Relaxed structures: Pm-3m SrZrO3(100) on P21/c Ag2SiS3(001)

5 cells of SrZrO3(100) on 2 of Ag2SiS3(001), with [012] along [110]; the film is strained by +1.0% and +0.6% in the plane and −0.1% along its normal. The learned potential PET-MAD placed the film on the substrate, for up to three pairs of terminations. DFT then relaxed up to 6 Å on each side of the interface, with the rest of the substrate held and the rest of the film rigid, and the same atoms of each slab alone.

The interface (32 Ag, 75 O, 48 S, 16 Si, 25 Sr and 25 Zr atoms), relaxed in r2SCAN+rVV10:
221
Lattice="6.5875 6.6115 0 -6.5875 6.6115 0 0 0 56" pbc="T T F"
Ag -2.285 3.221 7.031
Ag -2.285 9.833 7.031
S -0.425 1.69 7.192
S -4.018 4.848 7.166
S 2.569 4.848 7.166
S -0.425 8.301 7.192
Ag 0.416 3.919 8.033
Ag 0.416 10.531 8.033
S -3.489 7.799 8.823
S 3.099 7.799 8.823
Si -3.353 5.642 8.985
Si 3.235 5.642 8.985
Si -1.311 7.685 8.99
Si 5.276 7.685 8.99
S -1.199 5.536 9.259
S 5.388 5.536 9.259
Ag 1.721 2.577 10.407
Ag 1.721 9.189 10.407
S -4.321 4.996 10.741
S 2.267 4.996 10.741
S -0.692 2.011 10.761
S -0.692 8.623 10.761
Ag -2.392 3.529 11.899
Ag -5.782 6.835 11.93
Ag 0.806 6.835 11.93
Ag -2.392 10.14 11.899
S -3.848 8.288 13.026
S 2.739 8.288 13.026
S -0.908 5.317 13.078
S -0.908 11.929 13.078
Ag -3.317 5.88 13.558
Ag 3.27 5.88 13.558
S -0.403 2.176 14.518
S -0.403 8.787 14.518
Si 1.756 2.28 14.778
Si -0.293 4.332 14.815
Si 1.756 8.891 14.778
Si -0.293 10.943 14.815
S 1.866 4.436 15.074
S 1.866 11.047 15.074
Ag -1.807 7.343 16.035
Ag 4.781 7.343 16.035
S -4.216 7.906 16.515
S 2.371 7.906 16.515
S -1.276 4.935 16.567
S -1.276 11.547 16.567
Ag -2.732 3.083 17.694
Ag -5.93 6.388 17.663
Ag 0.658 6.388 17.663
Ag -2.732 9.694 17.694
S -0.799 1.629 18.79
S -4.446 4.6 18.842
S 2.142 4.6 18.842
S -0.798 8.241 18.79
Ag -0.268 4.037 19.322
Ag -0.268 10.649 19.322
S -3.94 7.742 20.282
S 2.647 7.742 20.282
Si -1.782 7.638 20.542
Si 4.806 7.638 20.542
Si -3.831 5.585 20.579
Si 2.757 5.585 20.579
S -1.672 5.482 20.839
S 4.916 5.482 20.839
Ag 1.243 2.574 21.799
Ag 1.243 9.186 21.799
S -1.167 2.011 22.279
S -4.814 4.982 22.331
S 1.774 4.982 22.331
S -1.167 8.623 22.279
Ag -2.88 3.529 23.427
Ag -2.88 10.14 23.427
Ag -6.27 6.835 23.458
Ag 0.318 6.835 23.458
S -1.476 5.383 24.526
S -4.157 8.134 24.485
S -1.33 11.862 24.625
Ag 2.88 6.083 24.786
S 2.006 8.452 24.797
Ag -3.799 5.808 25.484
S -0.715 2.096 25.697
Si 1.42 2.265 26.145
Si -0.733 4.23 26.078
S 1.439 4.446 26.281
S -1.157 8.989 26.579
Si 0.99 8.957 26.617
Si -0.892 11.148 26.566
Ag 3.89 7.711 26.995
S 1.26 11.109 26.964
S -1.8 4.398 27.861
S -4.624 8.115 28.018
S 4.723 5.534 28.133
S 1.647 7.831 28.245
Ag -2.747 6.591 28.342
Ag 0.427 5.669 28.5
Ag -0.435 0.862 28.725
O -0.414 1.974 30.577
O 0.689 5.118 30.611
O -2.491 6.583 30.604
O -1.009 10.311 30.643
Sr 0.974 11.735 30.649
O 2.536 9.825 30.702
Sr 2.081 2.932 30.784
Sr -0.406 8.018 30.759
Sr -1.673 4.119 30.861
Sr 3.649 7.021 30.864
O 3.051 4.897 32.191
O 5.604 6.139 32.247
O -4.922 7.277 32.241
O 1.628 7.484 32.303
Zr -1.593 10.742 32.503
Zr -0.252 1.442 32.588
Zr 1.041 5.466 32.613
Zr -2.927 6.775 32.607
O -2.401 8.803 32.631
Zr 2.341 9.468 32.658
O 4.343 8.703 32.75
O 0.528 3.415 32.91
O -0.887 6.176 32.943
O -3.419 4.774 32.979
O 0.45 10.226 32.975
O -0.198 1.216 34.643
Sr -1.605 4.086 34.65
O -1.746 10.85 34.635
O 1.358 5.584 34.654
O -3.099 6.961 34.682
Sr -0.167 8.104 34.722
O 2.399 9.138 34.717
Sr 1.094 12.107 34.74
Sr 2.501 2.817 34.765
Sr 3.714 6.784 34.827
Zr -0.235 1.479 36.722
O 0.424 3.462 36.722
O -3.529 4.784 36.722
O 3.058 4.784 36.722
Zr 1.082 5.446 36.722
O -0.894 6.107 36.722
O 5.694 6.107 36.722
Zr -2.87 6.768 36.722
O -4.846 7.429 36.722
O 1.741 7.429 36.722
O -2.212 8.751 36.722
O 4.376 8.751 36.722
Zr 2.4 9.412 36.722
O 0.424 10.074 36.722
Zr -1.553 10.735 36.722
O -0.235 1.479 38.789
Sr 2.4 2.801 38.789
Sr -1.553 4.123 38.789
O 1.082 5.446 38.789
O -2.87 6.768 38.789
Sr 3.717 6.768 38.789
Sr -0.235 8.09 38.789
O 2.4 9.412 38.789
O -1.553 10.735 38.789
Sr 1.082 12.057 38.789
Zr -0.235 1.479 40.856
O 0.424 3.462 40.856
O -3.529 4.784 40.856
O 3.058 4.784 40.856
Zr 1.082 5.446 40.856
O -0.894 6.107 40.856
O 5.694 6.107 40.856
Zr -2.87 6.768 40.856
O -4.846 7.429 40.856
O 1.741 7.429 40.856
O -2.212 8.751 40.856
O 4.376 8.751 40.856
Zr 2.4 9.412 40.856
O 0.424 10.074 40.856
Zr -1.553 10.735 40.856
O -0.235 1.479 42.923
Sr 2.4 2.801 42.923
Sr -1.553 4.123 42.923
O 1.082 5.446 42.923
O -2.87 6.768 42.923
Sr 3.717 6.768 42.923
Sr -0.235 8.09 42.923
O 2.4 9.412 42.923
O -1.553 10.735 42.923
Sr 1.082 12.057 42.923
Zr -0.237 1.477 44.959
O 0.433 3.458 44.96
O -3.519 4.78 44.96
O 3.06 4.781 44.967
Zr 1.08 5.444 44.959
O -0.892 6.103 44.967
O 5.703 6.102 44.96
Zr -2.872 6.766 44.959
O -4.845 7.425 44.967
O 1.751 7.425 44.96
O -2.202 8.747 44.96
O 4.378 8.748 44.967
Zr 2.398 9.411 44.959
O 0.425 10.07 44.967
Zr -1.555 10.733 44.959
O -0.228 1.476 47.047
O 1.09 5.443 47.047
O -2.863 6.765 47.047
O 2.407 9.41 47.047
O -1.545 10.732 47.047
Sr 2.387 2.801 47.177
Sr -1.566 4.123 47.177
Sr 3.705 6.768 47.177
Sr -0.248 8.09 47.177
Sr 1.069 12.057 47.177
Zr -0.24 1.477 48.99
O 0.428 3.457 48.966
O -3.525 4.779 48.966
O 3.059 4.777 48.982
Zr 1.077 5.444 48.99
O -0.894 6.1 48.982
O 5.698 6.101 48.966
Zr -2.875 6.766 48.99
O -4.846 7.422 48.982
O 1.745 7.424 48.966
O -2.207 8.746 48.966
O 4.376 8.745 48.982
Zr 2.395 9.411 48.99
O 0.424 10.067 48.982
Zr -1.558 10.733 48.99

The strained slab of Pm-3m SrZrO3(100) alone (75 O, 25 Sr and 25 Zr atoms), relaxed in r2SCAN+rVV10:
125
Lattice="6.5875 6.6115 0 -6.5875 6.6115 0 0 0 32" pbc="T T F"
O -0.456 1.947 6.832
O 0.644 5.136 6.849
O -2.482 6.57 6.846
O -1.006 10.399 6.786
O 2.571 9.608 6.859
Sr 1.889 2.975 6.979
Sr -1.672 4.183 7.026
Sr -0.441 7.995 7.007
Sr 3.752 7.112 7.136
Sr 1.052 11.779 7.084
O 3.062 4.843 8.378
O 5.645 6.136 8.52
O -4.882 7.361 8.478
O 1.62 7.474 8.569
Zr -1.593 10.741 8.696
Zr -0.249 1.473 8.82
Zr 1.039 5.471 8.817
Zr -2.905 6.785 8.805
O -2.109 8.721 8.883
Zr 2.356 9.444 8.883
O -3.437 4.763 9.049
O 0.56 3.405 9.146
O 4.332 8.672 9.057
O 0.49 10.289 9.11
O -0.895 6.088 9.221
O -1.727 10.842 10.843
O -0.155 1.224 10.887
Sr -1.604 4.157 10.867
O 1.386 5.517 10.886
O -3.118 6.899 10.905
Sr -0.24 8.141 10.907
O 2.335 9.175 10.931
Sr 2.419 2.834 11.018
Sr 1.065 12.115 10.99
Sr 3.692 6.78 11.066
Zr -0.252 1.479 12.944
O 0.407 3.462 12.944
O -3.546 4.784 12.944
O 3.042 4.784 12.944
Zr 1.065 5.446 12.944
O -0.911 6.107 12.944
O 5.677 6.107 12.944
Zr -2.887 6.768 12.944
O -4.863 7.429 12.944
O 1.724 7.429 12.944
O -2.228 8.751 12.944
O 4.359 8.751 12.944
Zr 2.383 9.412 12.944
O 0.407 10.074 12.944
Zr -1.57 10.735 12.944
O -0.252 1.479 15.011
Sr 2.383 2.801 15.011
Sr -1.57 4.123 15.011
O 1.065 5.446 15.011
O -2.887 6.768 15.011
Sr 3.7 6.768 15.011
Sr -0.252 8.09 15.011
O 2.383 9.412 15.011
O -1.57 10.735 15.011
Sr 1.065 12.057 15.011
Zr -0.252 1.479 17.078
O 0.407 3.462 17.078
O -3.546 4.784 17.078
O 3.042 4.784 17.078
Zr 1.065 5.446 17.078
O -0.911 6.107 17.078
O 5.677 6.107 17.078
Zr -2.887 6.768 17.078
O -4.863 7.429 17.078
O 1.724 7.429 17.078
O -2.228 8.751 17.078
O 4.359 8.751 17.078
Zr 2.383 9.412 17.078
O 0.407 10.074 17.078
Zr -1.57 10.735 17.078
O -0.252 1.479 19.146
Sr 2.383 2.801 19.146
Sr -1.57 4.123 19.146
O 1.065 5.446 19.146
O -2.887 6.768 19.146
Sr 3.7 6.768 19.146
Sr -0.252 8.09 19.146
O 2.383 9.412 19.146
O -1.57 10.735 19.146
Sr 1.065 12.057 19.146
Zr -0.254 1.477 21.181
O 0.416 3.458 21.182
O -3.536 4.78 21.182
O 3.043 4.781 21.189
Zr 1.063 5.444 21.181
O -0.909 6.103 21.189
O 5.686 6.102 21.182
Zr -2.889 6.766 21.181
O -4.862 7.425 21.189
O 1.734 7.425 21.182
O -2.219 8.747 21.182
O 4.361 8.748 21.189
Zr 2.381 9.411 21.181
O 0.408 10.07 21.189
Zr -1.572 10.733 21.181
O -0.245 1.476 23.269
O 1.073 5.443 23.269
O -2.88 6.765 23.269
O 2.391 9.41 23.269
O -1.562 10.732 23.269
Sr 2.37 2.801 23.399
Sr -1.582 4.123 23.399
Sr 3.688 6.768 23.399
Sr -0.265 8.09 23.399
Sr 1.053 12.057 23.399
Zr -0.257 1.477 25.212
O 0.411 3.457 25.188
O -3.542 4.779 25.188
O 3.042 4.777 25.204
Zr 1.06 5.444 25.212
O -0.91 6.1 25.204
O 5.681 6.101 25.188
Zr -2.892 6.766 25.212
O -4.863 7.422 25.204
O 1.728 7.424 25.188
O -2.224 8.746 25.188
O 4.36 8.745 25.204
Zr 2.378 9.411 25.212
O 0.407 10.067 25.204
Zr -1.575 10.733 25.212

The interface (32 Ag, 75 O, 48 S, 16 Si, 25 Sr and 25 Zr atoms), relaxed in r2SCAN+rVV10:
221
Lattice="6.5875 6.6115 0 -6.5875 6.6115 0 0 0 56" pbc="T T F"
S -0.57 1.668 7.03
Ag -5.535 6.537 6.954
Ag 1.052 6.537 6.954
S -0.57 8.28 7.03
S -4.018 4.672 7.174
S 2.569 4.672 7.174
Ag 0.326 3.821 7.961
Ag 0.326 10.433 7.961
S -3.502 7.777 8.735
S 3.085 7.777 8.735
Si -3.387 5.605 8.941
Si 3.2 5.605 8.941
Si -1.341 7.645 8.87
Si 5.247 7.645 8.87
S -1.24 5.491 9.183
S 5.347 5.491 9.183
Ag 1.731 2.574 10.326
Ag 1.731 9.185 10.326
S -0.695 2.005 10.62
S -0.695 8.616 10.62
S -4.335 4.991 10.714
S 2.252 4.991 10.714
Ag -2.392 3.529 11.812
Ag -5.782 6.835 11.843
Ag 0.806 6.835 11.843
Ag -2.392 10.14 11.812
S -3.848 8.288 12.94
S 2.739 8.288 12.94
S -0.908 5.317 12.992
S -0.908 11.929 12.992
Ag -3.317 5.88 13.472
Ag 3.27 5.88 13.472
S -0.403 2.176 14.432
S -0.403 8.787 14.432
Si 1.756 2.28 14.691
Si -0.293 4.332 14.729
Si 1.756 8.891 14.691
Si -0.293 10.943 14.729
S 1.866 4.436 14.988
S 1.866 11.047 14.988
Ag -1.807 7.343 15.949
Ag 4.781 7.343 15.949
S -4.216 7.906 16.428
S 2.371 7.906 16.428
S -1.276 4.935 16.48
S -1.276 11.547 16.48
Ag -2.732 3.083 17.608
Ag -5.93 6.388 17.577
Ag 0.658 6.388 17.577
Ag -2.732 9.694 17.608
S -0.799 1.629 18.704
S -0.798 8.241 18.704
S -4.446 4.6 18.756
S 2.142 4.6 18.756
Ag -0.268 4.037 19.236
Ag -0.268 10.649 19.236
S -3.94 7.742 20.196
S 2.647 7.742 20.196
Si -3.831 5.585 20.493
Si 2.757 5.585 20.493
Si -1.782 7.638 20.456
Si 4.806 7.638 20.456
S -1.672 5.482 20.753
S 4.916 5.482 20.753
Ag 1.243 2.574 21.713
Ag 1.243 9.186 21.713
S -1.167 2.011 22.193
S -4.814 4.982 22.245
S 1.774 4.982 22.245
S -1.167 8.623 22.193
Ag -2.88 3.529 23.341
Ag -2.88 10.14 23.341
Ag -6.27 6.835 23.372
Ag 0.318 6.835 23.372
S -4.238 8.162 24.302
S 2.157 8.379 24.506
S -1.454 5.406 24.554
S -1.243 11.785 24.61
Ag 3.004 6.044 24.73
Ag -3.84 5.811 25.212
S -0.82 2.237 25.739
Si 1.353 2.217 26.012
S 1.501 4.423 26.139
Si -0.683 4.372 26.189
S -0.865 8.749 26.336
Si 1.308 8.866 26.379
Si -0.707 10.915 26.46
S 1.449 11.003 26.782
Ag 4.465 7.263 27.101
S -4.75 7.918 27.793
S 2.113 7.706 27.912
Ag -2.285 7.298 28.01
S -1.319 4.9 28.115
S 4.905 5.018 28.172
Ag 2.717 3.786 28.325
Ag -2.507 2.767 28.961
O -0.516 2.23 30.391
O -2.853 7.473 30.362
O 2.287 3.601 30.532
Zr 0.221 4.187 30.641
Zr -3.637 5.538 30.639
Zr 1.598 8.118 30.638
O 2.419 10.136 30.582
O -5.624 6.165 30.677
Zr 5.575 6.778 30.669
O 3.582 7.378 30.689
Zr -2.277 9.506 30.73
O -0.317 8.901 30.843
O 0.882 6.184 30.914
O -1.681 4.852 31.091
O -1.667 11.444 31.226
Sr -5.013 8.12 32.424
Sr -2.324 2.813 32.552
O 0.458 3.826 32.58
Sr 2.848 5.527 32.553
O -3.769 5.767 32.589
Sr -1.064 6.839 32.594
O 5.719 7.192 32.599
O 1.807 8.307 32.598
O -2.63 9.114 32.61
Sr 0.405 10.79 32.601
O -1.665 4.841 34.495
O 0.85 6.206 34.508
O -1.586 11.434 34.485
O -0.325 8.889 34.566
Zr 0.302 4.162 34.651
Zr -3.629 5.534 34.675
O -5.62 6.163 34.71
Zr 5.585 6.832 34.662
O 3.56 7.345 34.685
Zr 1.628 8.154 34.651
Zr -2.337 9.482 34.665
O 2.354 10.136 34.682
O 2.332 3.663 34.768
O -0.401 2.222 34.853
O -2.901 7.474 34.863
Sr -2.325 2.869 36.704
O 0.31 4.191 36.704
O -3.643 5.513 36.704
Sr 2.945 5.513 36.704
Sr -1.008 6.836 36.704
O 5.58 6.836 36.704
Sr -4.96 8.158 36.704
O 1.627 8.158 36.704
O -2.325 9.48 36.704
Sr 0.31 10.803 36.704
O -0.349 2.208 38.771
O 2.286 3.53 38.771
Zr 0.31 4.191 38.771
O -1.667 4.852 38.771
Zr -3.643 5.513 38.771
O -5.619 6.174 38.771
O 0.968 6.174 38.771
Zr 5.58 6.836 38.771
O -2.984 7.497 38.771
O 3.603 7.497 38.771
Zr 1.627 8.158 38.771
O -0.349 8.819 38.771
Zr -2.325 9.48 38.771
O 2.286 10.141 38.771
O -1.667 11.464 38.771
Sr -2.325 2.869 40.838
O 0.31 4.191 40.838
O -3.643 5.513 40.838
Sr 2.945 5.513 40.838
Sr -1.008 6.836 40.838
O 5.58 6.836 40.838
Sr -4.96 8.158 40.838
O 1.627 8.158 40.838
O -2.325 9.48 40.838
Sr 0.31 10.803 40.838
O -0.349 2.208 42.905
O 2.286 3.53 42.905
Zr 0.31 4.191 42.905
O -1.667 4.852 42.905
Zr -3.643 5.513 42.905
O -5.619 6.174 42.905
O 0.968 6.174 42.905
Zr 5.58 6.836 42.905
O -2.984 7.497 42.905
O 3.603 7.497 42.905
Zr 1.627 8.158 42.905
O -0.349 8.819 42.905
Zr -2.325 9.48 42.905
O 2.286 10.141 42.905
O -1.667 11.464 42.905
Sr 1.635 1.73 44.905
Sr -2.317 3.052 44.905
Sr 2.953 5.697 44.905
Sr -1 7.019 44.905
Sr 0.318 10.986 44.905
O 0.296 4.046 44.956
O -3.656 5.368 44.956
O 5.566 6.691 44.956
O 1.614 8.013 44.956
O -2.339 9.335 44.956
O -0.316 2.162 46.982
O 2.277 3.452 47.008
O -1.675 4.774 47.008
O -5.628 6.096 47.008
O 1.001 6.129 46.982
O 3.595 7.419 47.008
O -2.951 7.452 46.982
O -0.358 8.741 47.008
O 2.318 10.096 46.982
O -1.634 11.418 46.982
Zr 0.327 4.229 47.055
Zr -3.625 5.551 47.055
Zr 5.597 6.873 47.055
Zr 1.645 8.195 47.055
Zr -2.308 9.518 47.055
Sr 1.703 1.799 48.804
Sr -2.25 3.122 48.804
Sr 3.02 5.766 48.804
Sr -0.932 7.089 48.804
Sr 0.385 11.056 48.804
O 0.234 3.905 49.069
O -3.719 5.228 49.069
O 5.504 6.55 49.069
O 1.551 7.872 49.069
O -2.401 9.195 49.069

The strained slab of Pm-3m SrZrO3(100) alone (75 O, 25 Sr and 25 Zr atoms), relaxed in r2SCAN+rVV10:
125
Lattice="6.5875 6.6115 0 -6.5875 6.6115 0 0 0 32" pbc="T T F"
O -2.946 7.512 6.625
O 3.614 7.491 6.584
O -0.317 2.215 6.994
O 2.326 3.572 6.984
Zr 0.339 4.203 7.003
Zr -3.609 5.606 7.034
Zr 5.523 6.877 7.026
Zr -2.321 9.435 7.04
O -1.645 4.862 7.089
O 0.975 6.201 7.132
Zr 1.727 8.163 7.054
O -5.637 6.203 7.202
O -0.283 8.832 7.25
O 2.324 10.2 7.213
O -1.649 11.446 7.252
Sr 1.573 1.582 8.823
Sr 0.333 10.834 8.847
Sr -2.277 2.959 8.855
O 0.383 4.093 8.948
Sr 2.944 5.484 8.86
Sr -0.961 6.845 8.858
O 5.253 7.101 8.948
O -3.444 5.91 8.951
O 2.09 8.001 8.96
O -2.556 9.136 8.954
O -0.296 8.873 10.849
O -5.607 6.173 10.882
O 2.297 10.177 10.908
O -1.583 11.455 10.859
O 2.367 3.688 11.047
Zr 0.338 4.205 11.022
O -1.68 4.748 10.964
Zr -3.615 5.561 11.011
O 0.858 6.238 10.96
Zr 5.579 6.857 11.011
Zr 1.679 8.175 11.007
Zr -2.298 9.477 11.009
O -0.214 2.183 11.053
O -2.916 7.504 11.28
O 3.616 7.465 11.289
Sr -2.297 2.888 13.053
O 0.338 4.211 13.053
O -3.615 5.533 13.053
Sr 2.973 5.533 13.053
Sr -0.98 6.855 13.053
O 5.608 6.855 13.053
Sr -4.932 8.178 13.053
O 1.655 8.178 13.053
O -2.297 9.5 13.053
Sr 0.338 10.822 13.053
O -0.321 2.227 15.12
O 2.314 3.549 15.12
Zr 0.338 4.211 15.12
O -1.638 4.872 15.12
Zr -3.615 5.533 15.12
O -5.591 6.194 15.12
O 0.997 6.194 15.12
Zr 5.608 6.855 15.12
O -2.956 7.516 15.12
O 3.632 7.516 15.12
Zr 1.655 8.178 15.12
O -0.321 8.839 15.12
Zr -2.297 9.5 15.12
O 2.314 10.161 15.12
O -1.638 11.483 15.12
Sr -2.297 2.888 17.187
O 0.338 4.211 17.187
O -3.615 5.533 17.187
Sr 2.973 5.533 17.187
Sr -0.98 6.855 17.187
O 5.608 6.855 17.187
Sr -4.932 8.178 17.187
O 1.655 8.178 17.187
O -2.297 9.5 17.187
Sr 0.338 10.822 17.187
O -0.321 2.227 19.255
O 2.314 3.549 19.255
Zr 0.338 4.211 19.255
O -1.638 4.872 19.255
Zr -3.615 5.533 19.255
O -5.591 6.194 19.255
O 0.997 6.194 19.255
Zr 5.608 6.855 19.255
O -2.956 7.516 19.255
O 3.632 7.516 19.255
Zr 1.655 8.178 19.255
O -0.321 8.839 19.255
Zr -2.297 9.5 19.255
O 2.314 10.161 19.255
O -1.638 11.483 19.255
Sr 1.664 1.749 21.254
Sr -2.289 3.072 21.254
O 0.324 4.066 21.305
O -3.628 5.388 21.305
Sr 2.981 5.716 21.254
O 5.594 6.71 21.305
Sr -0.971 7.039 21.254
O 1.642 8.033 21.305
O -2.311 9.355 21.305
Sr 0.346 11.005 21.254
O -0.288 2.182 23.331
O 1.029 6.149 23.331
O -2.923 7.471 23.331
O 2.347 10.116 23.331
O -1.606 11.438 23.331
O 2.306 3.471 23.357
Zr 0.355 4.248 23.405
O -1.647 4.794 23.357
Zr -3.597 5.57 23.405
O -5.599 6.116 23.357
Zr 5.625 6.893 23.405
O 3.623 7.438 23.357
Zr 1.673 8.215 23.405
O -0.329 8.761 23.357
Zr -2.28 9.537 23.405
Sr 1.731 1.819 25.154
Sr -2.222 3.141 25.154
Sr 3.048 5.786 25.154
Sr -0.904 7.108 25.154
Sr 0.413 11.075 25.154
O 0.262 3.925 25.419
O -3.691 5.247 25.419
O 5.532 6.57 25.419
O 1.579 7.892 25.419
O -2.373 9.214 25.419
